Relaxed point defects in RbInO2 (Pbca)

Each is one defect in a periodic cell, named by the atoms that it adds and removes. Nearby atoms may have rearranged, and its site needn't be the most stable one. Unless it was free, the lattice is the bulk crystal's, which may come from another functional.

O in place of one In atom (In31O65Rb32, charge +1, atomic moments summing to 1.7 μB), loosely relaxed in r2SCAN:
128
Lattice="12.0966 0 0 0 12.0987 0 0 0 17.0149" pbc="T T T"
O 11.664 9.91 0.032
O 9.439 3.785 0.1
O 6.259 2.207 0.194
O 2.708 8.557 0.243
O 5.598 9.971 0.175
Rb 10.688 0.229 1.041
In 1.771 3.247 0.976
Rb 10.478 6.216 0.961
Rb 4.539 6.271 1.025
In 7.306 9.266 1.062
Rb 4.287 0.21 1.199
In 7.8 3.167 1.157
In 1.02 9.141 1.2
O 0.786 4.947 1.608
O 8.341 10.964 1.613
O 6.893 4.941 1.691
O 1.686 11.058 2.137
O 2.44 2.131 2.57
O 6.933 8.141 2.746
O 8.34 2.024 2.789
O 0.595 7.98 2.791
Rb 4.949 3.303 3.099
Rb 10.933 3.308 3.095
Rb 4.197 9.276 3.085
In 7.751 0.086 3.15
In 1.37 6.099 3.204
In 7.454 6.2 3.211
Rb 10.034 9.108 3.182
O 1.17 11.788 3.205
O 3.367 5.762 3.534
O 9.44 5.785 3.545
O 11.936 11.388 3.504
O 5.8 11.707 3.575
O 8.914 11.595 4.78
O 0.346 5.576 4.913
O 6.392 5.747 4.919
O 2.833 11.506 5.135
In 10.785 0.047 5.324
In 4.775 0.104 5.281
Rb 1.919 3.082 5.261
In 10.493 6.116 5.287
In 4.408 6.151 5.283
Rb 1.187 9.226 5.343
Rb 7.86 3.286 5.41
Rb 7.214 9.246 5.429
O 11.378 1.951 5.681
O 5.216 2.051 5.712
O 3.854 8.084 5.73
O 9.872 8.007 5.816
O 9.908 4.823 6.772
O 3.818 4.874 6.78
O 11.37 10.879 6.795
O 5.274 10.95 6.833
In 10.886 3.109 7.347
Rb 7.649 0.18 7.424
In 4.795 3.168 7.398
In 4.289 9.209 7.39
In 10.359 9.176 7.425
Rb 1.472 6.185 7.465
Rb 7.59 6.256 7.456
Rb 1.565 0.186 7.553
O 6.528 3.807 8.286
O 0.428 3.773 8.376
O 2.629 9.869 8.386
O 8.691 9.892 8.38
O 9.494 2.155 8.516
O 5.677 8.272 8.571
O 3.497 2.228 8.672
O 11.7 8.239 8.651
In 7.853 2.872 9.55
Rb 10.62 5.803 9.539
Rb 4.618 5.861 9.52
In 1.791 2.875 9.62
In 1.288 8.917 9.612
In 7.321 8.949 9.595
Rb 4.533 11.876 9.566
Rb 10.566 11.885 9.573
O 0.818 1.151 10.192
O 6.878 1.164 10.167
O 2.264 7.2 10.204
O 8.268 7.213 10.175
O 8.336 4.067 11.151
O 0.804 10.102 11.219
O 6.854 10.094 11.236
O 2.208 4.013 11.276
Rb 4.874 2.811 11.642
Rb 10.97 2.832 11.599
Rb 10.264 8.84 11.562
In 1.662 5.948 11.722
In 7.691 5.955 11.698
Rb 4.221 8.85 11.677
In 1.399 12.013 11.728
In 7.437 12.014 11.709
O 3.375 0.341 12.085
O 9.397 0.417 12.084
O 5.714 6.364 12.099
O 11.786 6.413 12.083
O 6.376 0.349 13.431
O 8.736 6.395 13.423
O 0.34 0.34 13.451
O 2.704 6.382 13.454
Rb 7.983 2.835 13.762
In 4.675 5.939 13.835
In 10.713 5.962 13.789
Rb 1.111 8.9 13.784
In 4.403 12.017 13.818
In 10.449 12.012 13.788
Rb 7.244 8.868 13.884
Rb 1.821 2.88 13.975
O 11.204 4.012 14.231
O 9.914 10.06 14.172
O 5.405 4.068 14.336
O 3.72 10.127 14.324
O 11.29 7.221 15.321
O 9.866 1.115 15.355
O 3.846 1.159 15.365
O 5.153 7.259 15.362
In 10.284 8.943 15.842
In 4.803 2.899 15.925
In 10.807 2.872 15.887
Rb 7.553 5.835 15.941
Rb 1.625 6.1 16.022
In 4.268 9.019 15.957
Rb 1.474 11.883 15.95
Rb 7.415 12.026 16.031
O 0.415 2.232 16.837
O 8.596 8.299 16.803
O 3.336 3.982 16.878

O in place of one In atom (In31O65Rb32, charge -1), loosely relaxed in r2SCAN:
128
Lattice="12.0966 0 0 0 12.0987 0 0 0 17.0149" pbc="T T T"
O 0.018 2.312 0.058
O 5.653 9.816 0.105
O 6.165 2.264 0.212
O 8.826 8.207 0.213
O 3.386 4.214 0.329
Rb 10.584 0.127 1
Rb 10.68 5.944 0.963
Rb 4.7 6.537 1.023
In 1.291 9.154 1.016
In 7.774 3.228 1.103
Rb 4.499 0.132 1.204
In 7.318 9.245 1.166
O 2.456 3.749 1.378
O 1.451 4.743 1.543
O 6.873 4.97 1.734
O 8.242 10.998 1.66
O 2.228 10.795 1.803
O 0.694 7.825 2.485
O 8.44 2 2.613
Rb 11.468 2.917 2.798
O 6.885 8.124 2.831
Rb 10.243 9.221 2.99
Rb 4.795 3.352 3.104
In 7.682 0.157 3.198
In 1.643 6.151 3.178
In 7.51 6.209 3.241
Rb 4.243 9.208 3.287
O 9.483 5.658 3.483
O 3.622 5.975 3.521
In 1.802 11.846 3.547
O 5.779 11.672 3.627
O 11.843 11.785 3.561
O 3.053 1.347 3.862
O 0.459 5.635 4.775
O 8.768 11.818 4.904
O 6.505 5.794 5.001
O 2.821 10.927 5.136
In 4.493 0.235 5.152
Rb 8.033 3.253 5.192
In 10.567 6.081 5.172
In 10.743 0.079 5.265
Rb 0.985 8.944 5.336
In 4.531 6.206 5.376
Rb 7.242 9.427 5.47
Rb 1.834 3.229 5.564
O 10.059 8.03 5.666
O 5.463 2.004 5.82
O 11.315 1.998 5.768
O 3.619 7.963 5.9
O 3.852 4.852 6.754
O 9.976 4.914 6.754
O 11.347 10.9 6.762
O 5.173 11.173 6.812
In 4.177 9.436 7.214
In 10.346 9.193 7.344
Rb 1.619 0.117 7.432
Rb 7.518 0.326 7.393
In 4.847 3.154 7.386
In 10.839 3.156 7.392
Rb 1.492 6.218 7.464
Rb 7.646 6.259 7.467
O 5.685 8.379 8.269
O 8.651 9.889 8.26
O 0.415 3.811 8.381
O 6.403 3.94 8.5
O 3.417 2.273 8.598
O 11.668 8.276 8.622
O 2.691 9.92 8.573
O 9.477 2.293 8.658
Rb 4.584 6.047 9.356
Rb 10.525 11.905 9.417
In 7.22 9.013 9.463
In 1.736 2.849 9.627
In 7.797 2.964 9.633
Rb 10.588 5.852 9.553
In 1.25 8.926 9.617
Rb 4.488 11.958 9.58
O 0.78 1.103 10.187
O 2.16 7.151 10.152
O 8.163 7.297 10.164
O 6.826 1.262 10.252
O 6.679 10.155 11.094
O 2.074 4 11.298
O 8.332 4.111 11.257
O 0.847 10.026 11.312
Rb 10.828 2.689 11.631
Rb 4.798 2.98 11.576
Rb 4.092 8.875 11.615
Rb 10.211 8.915 11.597
In 1.556 5.956 11.708
In 7.628 6.008 11.675
In 7.381 12.014 11.695
In 1.335 11.977 11.753
O 9.411 0.021 11.969
O 5.603 6.188 11.998
O 3.263 0.514 12.145
O 11.689 6.455 12.065
O 6.353 0.344 13.444
O 2.621 6.458 13.407
O 8.653 6.508 13.396
O 0.268 0.249 13.49
In 4.352 0.019 13.82
In 10.609 5.939 13.751
In 4.581 5.986 13.778
Rb 7.167 9.011 13.753
In 10.37 11.903 13.798
Rb 1.725 2.764 13.863
Rb 7.734 2.96 13.936
Rb 1.121 8.929 14.022
O 11.167 4.002 14.148
O 3.848 10.161 14.212
O 9.777 9.998 14.338
O 4.989 4.072 14.445
O 9.636 1.166 15.123
O 5.279 7.317 15.169
O 3.76 1.201 15.42
O 11.198 7.108 15.351
In 10.676 2.841 15.811
In 4.279 8.993 15.834
Rb 1.464 5.719 15.884
Rb 7.589 6.05 15.979
In 10.311 8.865 15.963
In 4.615 2.932 16.094
Rb 7.361 12.036 16.065
Rb 1.362 0.087 16.225
O 9.103 3.877 16.707
O 2.607 8.236 16.751
O 11.77 9.882 16.997

O in place of one In atom (In31O65Rb32, charge -3), loosely relaxed in r2SCAN:
128
Lattice="12.0966 0 0 0 12.0987 0 0 0 17.0149" pbc="T T T"
O 6.127 2.383 0.238
O 5.597 9.882 0.151
Rb 4.421 6.095 0.8
Rb 10.755 0.031 0.947
Rb 4.456 0.273 1.147
Rb 10.412 6.171 1.069
In 1.283 9.173 1.065
In 7.321 9.281 1.087
In 7.744 3.237 1.184
O 8.329 10.996 1.62
O 2.16 10.935 1.679
O 6.837 4.994 1.787
O 0.651 5.102 1.86
O 1.697 4.212 2.509
Rb 11.379 2.89 2.558
O 8.379 1.987 2.687
O 0.718 8.152 2.748
O 7.084 8.23 2.834
Rb 4.499 3.453 3.028
Rb 4.241 9.163 3.109
In 7.7 0.102 3.184
Rb 10.181 9.284 3.201
In 1.516 6.315 3.331
In 7.435 6.263 3.276
O 3.57 6.307 3.467
In 1.807 11.794 3.528
O 9.398 5.718 3.625
O 5.79 11.617 3.57
O 11.845 11.781 3.614
O 3.062 1.296 3.869
O 8.786 11.713 4.887
O 6.421 5.901 5.033
In 4.517 0.208 5.092
O 0.447 5.999 5.075
O 2.868 10.864 5.084
Rb 7.999 3.315 5.181
In 10.73 0.097 5.296
Rb 1.687 3.316 5.295
In 10.512 6.151 5.288
In 4.425 6.252 5.344
Rb 0.972 8.971 5.537
Rb 7.181 9.384 5.502
O 5.496 1.985 5.745
O 11.304 2.01 5.79
O 9.86 8.051 5.845
O 3.519 7.929 6.058
O 3.779 4.785 6.631
O 9.941 4.9 6.822
O 11.299 10.95 6.838
O 5.159 11.208 6.805
In 4.139 9.484 7.205
In 4.82 3.13 7.291
Rb 1.64 0.18 7.353
Rb 7.536 0.305 7.378
In 10.816 3.143 7.424
Rb 7.617 6.258 7.474
In 10.319 9.239 7.456
Rb 1.506 6.153 7.615
O 5.69 8.439 8.216
O 6.385 3.884 8.426
O 0.322 3.776 8.539
O 2.625 9.974 8.536
O 8.677 9.958 8.453
O 9.426 2.205 8.604
O 3.445 2.258 8.566
O 11.663 8.32 8.717
Rb 4.633 6.075 9.325
In 7.182 8.987 9.5
Rb 10.58 11.911 9.51
In 1.785 2.814 9.623
In 7.785 2.949 9.6
Rb 10.507 5.867 9.586
Rb 4.509 11.923 9.585
In 1.293 8.934 9.68
O 0.891 1.027 10.141
O 2.217 7.163 10.206
O 8.021 7.226 10.166
O 6.837 1.261 10.312
O 8.413 4.189 11.107
O 6.662 10.109 11.141
O 2.087 3.938 11.315
O 0.85 10.01 11.378
Rb 11.027 2.793 11.498
Rb 10.213 8.8 11.542
Rb 4.827 2.987 11.573
In 7.488 5.954 11.737
In 7.422 11.944 11.684
In 1.65 5.916 11.755
In 1.419 11.955 11.762
Rb 4.144 8.676 11.9
O 9.419 0.21 12.022
O 5.476 6.129 12.042
O 3.376 0.396 12.105
O 11.746 6.335 12.058
O 8.702 6.581 13.288
O 0.312 0.37 13.425
O 2.69 6.444 13.428
O 6.465 0.079 13.496
Rb 8.169 2.673 13.53
In 10.598 5.883 13.711
In 10.46 11.904 13.781
In 4.438 11.987 13.794
Rb 7.267 9.013 13.895
In 4.581 5.726 14
Rb 1.749 2.835 14.068
O 10.894 3.888 14.095
O 5.942 4.025 14.063
Rb 1.135 8.752 14.065
O 10.013 9.928 14.142
O 3.689 10.156 14.372
O 5.346 7.324 15.137
O 9.745 0.992 15.29
O 3.994 1.22 15.289
O 11.155 7.004 15.351
In 5.017 2.987 15.616
O 3.693 4.547 15.623
Rb 7.631 5.847 15.826
In 10.333 8.828 15.844
In 10.704 2.774 15.85
In 4.285 8.903 15.898
Rb 1.543 12.072 16.037
Rb 7.326 0.043 16.143
Rb 1.284 5.475 16.215
O 0.282 2.295 16.805
O 2.642 8.167 16.91
O 8.636 8.3 16.862
O 11.796 9.792 16.913
O 9.298 3.799 16.995

O in place of one In atom (In31O65Rb32, charge +2, atomic moments summing to 2.5 μB), loosely relaxed in r2SCAN:
128
Lattice="12.0966 0 0 0 12.0987 0 0 0 17.0149" pbc="T T T"
O 9.439 3.788 0.047
O 11.676 9.924 0.012
O 5.635 9.981 0.137
O 6.269 2.185 0.178
O 2.763 8.602 0.285
In 1.748 3.318 0.93
Rb 10.465 6.199 0.923
Rb 10.642 0.227 1.01
Rb 4.569 6.282 1.049
Rb 4.337 0.2 1.125
In 7.816 3.156 1.117
In 1.008 9.085 1.14
In 7.317 9.249 1.054
O 0.787 4.981 1.633
O 8.357 10.933 1.637
O 6.928 4.931 1.677
O 1.545 11.148 2.144
O 2.444 2.201 2.602
O 6.91 8.121 2.728
O 8.375 2.021 2.753
O 0.669 8.041 2.821
In 7.74 0.097 3.124
Rb 5.008 3.298 3.088
Rb 10.907 3.353 3.118
Rb 4.206 9.279 3.113
In 1.384 6.127 3.237
In 7.476 6.192 3.203
Rb 10.014 9.043 3.201
O 1.023 11.743 3.248
O 9.477 5.849 3.539
O 11.833 11.338 3.537
O 5.771 11.774 3.513
O 3.358 5.68 3.552
O 8.812 11.633 4.827
O 6.399 5.706 4.891
O 0.362 5.668 4.959
O 2.928 11.374 5.107
In 4.82 0.14 5.262
In 4.425 6.129 5.28
In 10.487 6.136 5.319
In 10.653 0.069 5.439
Rb 1.896 3.218 5.391
Rb 7.863 3.254 5.432
Rb 7.196 9.222 5.439
Rb 1.159 9.135 5.475
O 11.375 1.941 5.674
O 5.21 2.078 5.702
O 3.863 8.061 5.709
O 9.836 8.012 5.856
O 9.891 4.809 6.76
O 3.843 4.891 6.811
O 5.229 10.95 6.797
O 11.344 10.867 6.813
In 10.872 3.104 7.348
In 4.805 3.173 7.413
In 4.274 9.194 7.37
Rb 1.581 0.18 7.497
Rb 7.589 0.154 7.504
Rb 1.505 6.201 7.528
Rb 7.563 6.239 7.46
In 10.337 9.164 7.473
O 0.455 3.757 8.308
O 6.526 3.799 8.32
O 2.595 9.847 8.332
O 8.693 9.906 8.438
O 9.473 2.128 8.483
O 5.682 8.287 8.545
O 3.474 2.193 8.614
O 11.71 8.218 8.65
Rb 10.615 5.785 9.537
Rb 4.646 5.876 9.544
In 1.795 2.868 9.589
In 7.862 2.858 9.566
In 1.287 8.924 9.615
In 7.308 8.938 9.616
Rb 4.509 11.861 9.563
Rb 10.562 11.885 9.601
O 0.823 1.149 10.158
O 6.861 1.16 10.174
O 2.289 7.227 10.217
O 8.262 7.199 10.169
O 2.233 4.025 11.223
O 8.361 4.053 11.161
O 0.794 10.118 11.208
O 6.828 10.089 11.248
Rb 4.884 2.813 11.627
Rb 10.993 2.827 11.631
Rb 10.263 8.823 11.553
In 1.67 5.947 11.702
In 7.716 5.942 11.704
Rb 4.222 8.854 11.701
In 1.399 12.028 11.707
In 7.418 12.009 11.715
O 3.371 0.354 12.084
O 9.372 0.438 12.086
O 5.747 6.382 12.117
O 11.794 6.398 12.069
O 6.368 0.349 13.445
O 0.325 0.395 13.409
O 2.709 6.359 13.44
O 8.771 6.383 13.425
Rb 1.116 8.887 13.739
Rb 7.979 2.824 13.769
In 4.681 5.936 13.827
In 10.748 5.958 13.794
In 4.394 12.029 13.82
In 10.449 12.015 13.762
Rb 1.87 2.897 13.907
Rb 7.251 8.853 13.872
O 9.922 10.063 14.157
O 11.305 4.029 14.264
O 5.395 4.059 14.331
O 3.689 10.146 14.335
O 11.328 7.232 15.318
O 9.899 1.104 15.352
O 3.826 1.171 15.368
O 5.133 7.246 15.369
In 10.292 8.942 15.822
In 4.812 2.896 15.923
In 10.83 2.862 15.874
Rb 7.552 5.834 15.923
In 4.29 9.028 15.939
Rb 1.435 11.898 15.877
Rb 1.676 6.124 15.993
Rb 7.454 12.001 16.01
O 8.618 8.291 16.8
O 0.389 2.205 16.93
O 3.368 3.988 16.919

O in place of one In atom (In31O65Rb32, charge -2, atomic moments summing to 0.8 μB), loosely relaxed in r2SCAN:
128
Lattice="12.0966 0 0 0 12.0987 0 0 0 17.0149" pbc="T T T"
O 6.195 2.356 0.14
O 9.42 3.817 0.135
O 5.602 9.86 0.2
Rb 4.478 6.039 0.785
Rb 10.804 0.101 0.978
In 1.281 9.216 1.028
Rb 4.448 0.295 1.105
In 7.746 3.234 1.149
Rb 10.549 6.216 1.06
In 7.344 9.273 1.109
O 8.337 11.012 1.619
O 6.858 5.001 1.746
O 2.171 10.926 1.725
O 1.066 4.927 1.916
O 1.591 3.844 2.555
O 0.613 8.05 2.607
O 8.269 2.027 2.736
Rb 10.988 3.03 2.774
O 7.117 8.217 2.865
Rb 4.292 9.185 3.071
In 7.677 0.1 3.181
Rb 4.78 3.343 3.23
In 7.491 6.237 3.245
Rb 10.148 9.307 3.175
In 1.602 6.463 3.403
O 3.574 6.066 3.461
O 5.752 11.65 3.549
O 9.458 5.66 3.593
In 1.811 11.823 3.558
O 11.852 11.72 3.664
O 3.046 1.327 3.925
O 8.764 11.716 4.882
O 6.446 5.805 4.976
O 0.44 5.927 4.989
In 4.518 0.208 5.116
O 2.873 10.857 5.104
In 10.703 0.098 5.311
Rb 7.999 3.279 5.285
In 4.479 6.222 5.345
In 10.504 6.16 5.29
Rb 1.712 3.298 5.437
Rb 0.907 9.048 5.543
Rb 7.197 9.391 5.518
O 11.184 2.065 5.705
O 5.488 1.985 5.781
O 3.519 7.946 5.843
O 9.901 8.073 5.807
O 3.818 4.813 6.681
O 9.953 4.929 6.833
O 5.17 11.184 6.795
O 11.262 10.975 6.872
In 4.099 9.467 7.097
In 4.832 3.131 7.337
Rb 1.619 0.173 7.389
Rb 7.533 0.302 7.405
In 10.811 3.15 7.412
Rb 7.596 6.245 7.463
In 10.29 9.242 7.461
Rb 1.515 6.2 7.583
O 5.638 8.406 8.139
O 0.403 3.761 8.393
O 6.412 3.887 8.433
O 2.568 9.908 8.42
O 8.626 9.936 8.421
O 3.45 2.248 8.588
O 9.453 2.229 8.632
O 11.645 8.293 8.679
Rb 4.631 6.062 9.37
In 7.116 8.966 9.452
Rb 10.552 11.908 9.541
In 1.777 2.833 9.613
In 7.794 2.95 9.624
Rb 10.497 5.859 9.597
Rb 4.494 11.875 9.559
In 1.266 8.927 9.65
O 0.864 1.058 10.14
O 7.977 7.221 10.139
O 2.21 7.176 10.203
O 6.826 1.254 10.289
O 8.41 4.199 11.126
O 6.63 10.112 11.092
O 2.051 3.96 11.304
O 0.811 10.035 11.32
Rb 11.022 2.8 11.538
Rb 10.161 8.822 11.544
Rb 4.798 2.941 11.58
In 7.476 5.963 11.737
In 7.401 11.938 11.668
In 1.392 11.969 11.748
In 1.645 5.941 11.762
Rb 4.11 8.705 11.895
O 9.39 0.234 12.043
O 3.367 0.329 12.087
O 5.47 6.195 12.066
O 11.743 6.377 12.054
O 8.695 6.628 13.272
O 0.299 0.348 13.429
O 6.443 0.066 13.478
Rb 8.167 2.667 13.541
O 2.671 6.452 13.455
In 10.587 5.93 13.7
Rb 7.211 9.004 13.838
In 10.434 11.934 13.802
In 4.422 11.963 13.792
O 5.942 4.043 14.031
In 4.585 5.738 14.001
Rb 1.111 8.828 14.005
Rb 1.742 2.847 14.085
O 10.86 3.939 14.118
O 9.918 9.975 14.178
O 3.689 10.139 14.415
O 5.355 7.301 15.187
O 9.773 1.041 15.327
O 3.981 1.223 15.261
O 11.163 7.059 15.335
In 5.027 2.977 15.566
O 3.696 4.53 15.617
Rb 7.682 5.846 15.83
In 10.743 2.822 15.878
In 4.296 8.886 15.933
In 10.321 8.871 15.853
Rb 1.542 0.017 16.035
Rb 1.346 5.626 16.088
Rb 7.363 12.085 16.106
O 0.356 2.378 16.78
O 11.819 9.853 16.871
O 2.67 8.141 16.981
O 8.718 8.261 16.977

Rb in place of one O atom (In32O63Rb33, charge +1), loosely relaxed in r2SCAN:
128
Lattice="12.0966 0 0 0 12.0987 0 0 0 17.0149" pbc="T T T"
O 2.924 8.414 0.07
O 3.48 3.45 0.327
O 9.628 3.74 0.326
O 9.111 8.253 0.331
Rb 4.307 10.972 0.644
Rb 10.561 0.164 0.885
Rb 4.391 6.015 1.017
In 7.451 9.203 1.042
In 7.794 3.333 1.102
Rb 10.731 6.149 1.145
In 1.717 2.791 1.245
In 1.319 9.167 1.157
O 8.062 11.11 1.546
Rb 5.062 1.565 1.709
O 0.996 4.639 1.849
O 6.823 5.009 1.815
O 2.188 10.682 2.262
O 0.6 7.858 2.557
O 7.726 2.083 2.747
O 6.983 8.258 2.802
In 1.571 0.427 3.002
Rb 10.79 3.22 3.073
Rb 10.179 9.326 3.069
In 7.584 0.068 3.241
In 1.408 6.089 3.253
In 7.454 6.319 3.284
Rb 4.298 9.029 3.359
O 11.705 11.974 3.468
O 3.418 6.134 3.645
O 5.586 11.672 3.552
O 9.35 5.634 3.652
Rb 4.976 3.832 3.806
O 2.57 0.465 4.848
O 0.329 5.652 4.942
O 8.704 11.738 4.889
O 6.329 6.046 5.02
Rb 1.146 9.552 4.97
In 4.568 0.205 5.249
In 10.679 0.165 5.228
In 10.474 6.168 5.302
Rb 8.017 3.282 5.387
In 4.344 6.384 5.49
Rb 7.231 9.318 5.548
Rb 1.657 3.21 5.579
O 10.974 2.141 5.693
O 9.95 8.123 5.67
O 5.443 1.991 5.86
O 3.494 8.164 5.996
O 3.807 4.827 6.704
O 11.34 10.99 6.704
O 5.039 11.029 6.786
O 9.897 5.005 6.901
In 10.373 9.268 7.319
Rb 7.51 0.265 7.446
In 4.801 3.156 7.432
In 10.768 3.217 7.426
Rb 1.603 0.154 7.52
Rb 1.401 6.33 7.452
Rb 7.557 6.265 7.536
In 4.192 9.316 7.537
O 0.459 3.776 8.246
O 8.622 9.874 8.229
O 6.421 3.897 8.456
O 5.663 8.279 8.519
O 3.443 2.27 8.682
O 9.477 2.255 8.677
O 11.635 8.367 8.652
O 2.684 9.998 8.739
Rb 4.501 5.873 9.475
In 7.324 8.966 9.538
Rb 10.552 11.904 9.459
In 1.705 2.892 9.601
In 7.806 2.952 9.64
Rb 10.621 5.907 9.579
In 1.199 8.955 9.696
Rb 4.506 11.947 9.65
O 0.808 1.137 10.199
O 6.869 1.204 10.189
O 2.144 7.186 10.17
O 8.254 7.268 10.24
O 6.768 10.121 11.134
O 2.078 4.052 11.247
O 8.345 4.087 11.261
O 0.721 10.075 11.344
Rb 4.755 2.767 11.432
Rb 4.208 8.785 11.529
Rb 10.858 2.727 11.682
In 1.539 5.981 11.723
In 7.685 5.98 11.737
Rb 10.204 8.964 11.658
In 1.342 11.988 11.748
In 7.446 11.997 11.66
O 9.45 0.118 12.008
O 5.657 6.203 12.012
O 11.693 6.528 12.094
O 3.294 0.341 12.234
O 6.4 0.28 13.386
O 0.269 0.369 13.448
O 2.609 6.417 13.436
O 8.677 6.434 13.497
In 4.525 5.694 13.643
Rb 1.785 2.804 13.809
In 10.674 6.007 13.806
Rb 7.262 8.976 13.8
In 4.466 11.863 13.823
In 10.408 11.971 13.818
Rb 7.736 2.879 13.855
Rb 1.18 8.864 13.904
O 4.649 3.678 14.013
O 11.248 4.083 14.24
O 3.945 9.88 14.191
O 9.845 10.076 14.41
O 9.773 1.238 15.22
O 5.125 6.659 15.343
O 11.357 7.163 15.375
O 4.15 0.778 15.614
In 4.413 8.527 15.654
In 4.694 2.772 15.822
In 10.798 2.91 15.858
Rb 1.481 11.971 15.864
In 10.484 8.923 15.984
Rb 7.415 12.067 15.95
Rb 1.561 5.697 16.051
Rb 7.711 6.06 16.117
O 6.128 9.361 16.508
O 6.611 2.667 16.571
O 0.469 2.296 16.689
O 11.966 9.975 16.968

Rb in place of one O atom (In32O63Rb33, charge +3), relaxed in r2SCAN:
128
Lattice="12.0966 0 0 0 12.0987 0 0 0 17.0149" pbc="T T T"
O 2.665 8.239 0.07
O 5.694 9.67 0.143
O 3.394 3.588 0.298
O 9.702 3.707 0.283
O 11.694 9.748 0.345
In 2.275 1.787 0.521
Rb 4.99 0.012 0.96
Rb 10.615 0.183 1.014
Rb 10.515 6.242 1.004
In 7.884 3.123 1.065
Rb 4.678 6.259 1.067
In 7.403 9.121 1.146
In 1.469 9.512 1.128
O 2.107 11.562 1.312
O 6.954 4.857 1.686
O 8.219 10.931 1.706
Rb 1.467 4.631 2.023
O 2.081 2.083 2.595
O 8.188 2.01 2.759
O 6.904 7.994 2.788
Rb 4.943 3.08 3.105
O 1.444 8.75 3.052
Rb 10.401 9.338 3.081
Rb 4.444 9.408 3.149
In 1.573 0.19 3.247
Rb 10.749 3.049 3.175
In 7.557 6.088 3.227
In 7.681 0.079 3.259
O 9.559 5.733 3.534
O 3.484 5.744 3.587
O 11.709 11.828 3.625
O 5.666 11.906 3.557
In 2.047 7.124 4.1
O 0.503 5.926 4.672
O 2.63 11.908 4.945
O 6.562 5.696 5.005
O 8.678 11.788 5.001
In 10.607 6.238 5.24
In 4.629 0.125 5.306
In 10.639 0.147 5.365
Rb 1.825 3.266 5.434
In 4.598 5.99 5.363
Rb 7.896 3.158 5.527
Rb 7.388 9.215 5.479
O 3.491 7.83 5.638
O 10.178 8.193 5.706
Rb 1.035 9.701 5.676
O 5.224 2.011 5.841
O 11.276 2.066 5.75
O 5.177 10.766 6.637
O 3.8 4.845 6.838
O 10.066 4.995 6.765
O 11.155 11.082 6.975
In 4.171 9.098 7.265
In 10.814 3.184 7.41
Rb 7.453 0.135 7.521
Rb 1.483 0.324 7.526
In 4.762 3.125 7.498
Rb 1.417 6.247 7.548
In 10.304 9.254 7.468
Rb 7.67 6.169 7.551
O 2.504 9.822 8.203
O 0.427 3.814 8.34
O 5.621 8.137 8.338
O 8.521 9.788 8.309
O 6.427 3.849 8.436
O 9.361 2.257 8.515
O 3.427 2.199 8.736
O 11.591 8.35 8.776
In 7.154 8.88 9.544
In 1.717 2.901 9.632
In 7.748 2.854 9.65
Rb 4.575 5.861 9.557
Rb 10.605 5.851 9.591
In 1.263 8.963 9.604
Rb 4.351 11.801 9.591
Rb 10.395 11.981 9.571
O 0.743 1.163 10.15
O 6.711 1.159 10.226
O 2.221 7.228 10.165
O 8.211 7.241 10.22
O 6.562 10.065 11.126
O 8.297 4.018 11.249
O 2.147 4.051 11.263
O 0.982 10.092 11.288
Rb 10.248 8.903 11.524
Rb 4.753 2.819 11.553
Rb 10.872 2.783 11.698
In 7.695 5.928 11.714
In 1.61 5.979 11.681
In 7.168 11.941 11.737
In 1.318 12.068 11.708
Rb 4.084 8.845 11.816
O 9.153 0.223 12.081
O 5.725 6.378 12.081
O 11.764 6.493 12.116
O 3.22 0.49 12.314
O 0.1 0.529 13.267
O 2.696 6.433 13.384
O 8.733 6.358 13.454
O 6.204 0.227 13.554
In 4.646 5.901 13.749
Rb 1.08 8.726 13.746
In 10.307 11.996 13.731
Rb 7.758 2.729 13.83
Rb 1.837 2.825 13.824
In 10.712 5.961 13.81
Rb 7.279 8.802 13.832
In 4.229 12.038 14.017
O 5.043 3.931 14.228
O 11.364 4.066 14.298
O 10.039 10.039 14.327
O 3.595 10.134 14.474
O 9.785 1.153 15.276
O 5.202 7.127 15.307
O 11.357 7.132 15.393
Rb 1.122 11.566 15.546
O 3.592 1.16 15.708
In 10.851 2.815 15.831
Rb 1.679 5.818 15.818
In 4.273 8.854 15.928
Rb 7.605 11.775 15.939
In 4.804 2.919 15.97
Rb 7.619 5.82 15.955
In 10.432 8.881 15.972
O 0.444 2.08 16.749
O 6.576 2.25 16.742
O 8.759 8.192 16.945
